Relaxed surfaces of AlMn4Sb4 (I4/m)

Miller indices refer to the conventional cell with roughly a = 9.7 Å, c = 3.7 Å. A slab's termination, or an adsorbate's site, needn't be the most stable one. Unless it was free, the lattice is the bulk crystal's, which may come from another functional.

A (121) slab (4 Al, 16 Mn and 16 Sb atoms, net moment 59.5 μB), relaxed in r2SCAN:
36
Lattice="7.2722 0 0 1.6419 9.057 0 0 0 25.3695" pbc="T T F"
Sb 4.619 0.38 7.091
Mn 4.397 2.966 7.75
Sb 4.439 5.739 7.766
Al 6.776 4.332 8.131
Mn 6.744 1.543 8.154
Sb 1.788 2.826 8.501
Mn 6.684 7.13 8.511
Mn 1.845 5.518 8.927
Sb 1.91 8.245 9.275
Sb 5.345 2.632 10.3
Mn 5.32 5.406 10.467
Sb 5.463 8.23 10.772
Mn 7.815 3.772 10.869
Al 7.791 6.643 11.163
Mn 6.251 0.359 11.555
Sb 2.853 5.092 11.612
Mn 2.984 7.887 11.928
Sb 1.406 1.613 12.339
Sb 6.413 5.005 13.031
Mn 6.477 7.789 13.441
Sb 4.966 1.527 13.758
Mn 1.568 6.26 13.815
Al 1.671 9.033 14.207
Mn 7.277 2.847 14.5
Sb 3.998 7.446 14.598
Mn 2.5 1.213 14.902
Sb 2.474 3.987 15.07
Sb 7.551 7.431 16.095
Mn 5.974 1.1 16.442
Sb 6.031 3.793 16.868
Mn 2.777 8.546 16.858
Al 1.043 2.287 17.239
Mn 1.075 5.076 17.215
Sb 3.381 0.88 17.604
Mn 3.423 3.652 17.62
Sb 3.201 6.239 18.279

A (112) slab (6 Al, 24 Mn and 24 Sb atoms, net moment 91.7 μB), relaxed in r2SCAN with the first 22 atoms held:
54
Lattice="7.2722 0 0 0 13.9864 0 0 0 25.6485" pbc="T T F"
Sb 4.778 11.542 10.578
Mn 5.679 8.944 10.835
Al 6.178 0 10.977
Mn 6.676 5.042 11.119
Sb 0.305 2.445 11.376
Mn 0.781 7.512 11.512
Sb 1.256 12.531 11.648
Sb 3.279 8.449 12.225
Mn 3.754 13.468 12.36
Sb 4.231 4.549 12.496
Mn 5.131 1.951 12.753
Al 5.63 6.993 12.895
Mn 6.129 12.036 13.038
Sb 7.03 9.438 13.295
Mn 0.234 0.519 13.431
Sb 0.709 5.538 13.566
Sb 2.732 1.455 14.143
Mn 3.207 6.474 14.279
Sb 3.683 11.542 14.415
Mn 4.584 8.944 14.672
Al 5.083 0 14.814
Mn 5.582 5.042 14.956
Sb 1.047 2.12 7.301
Al 6.796 13.925 7.448
Sb 1.896 12.585 7.625
Mn 0.534 4.736 7.871
Mn 2.032 7.367 8.309
Sb 4.486 8.465 8.39
Sb 5.24 4.608 8.638
Mn 4.415 13.412 8.567
Al 6.693 7.007 8.835
Mn 6.19 2.106 8.999
Mn 7.194 11.935 9.289
Sb 0.837 9.419 9.506
Mn 1.387 0.539 9.606
Sb 1.958 5.316 10.067
Sb 3.836 1.55 10.301
Mn 4.337 6.532 10.434
Sb 6.507 2.432 15.255
Mn 6.652 7.579 15.458
Sb 0.3 12.439 15.51
Sb 1.925 8.447 16.026
Mn 2.743 13.434 16.208
Mn 1.22 5.875 16.262
Sb 3.332 4.402 16.377
Mn 4.102 1.842 16.644
Mn 5.183 12.081 16.7
Al 4.22 7.113 16.751
Mn 2.916 10.707 17.03
Mn 6.669 0.477 17.223
Sb 5.486 9.478 17.312
Sb 6.302 5.698 17.648
Sb 1.965 1.21 18.149
Sb 4.407 13.748 18.704
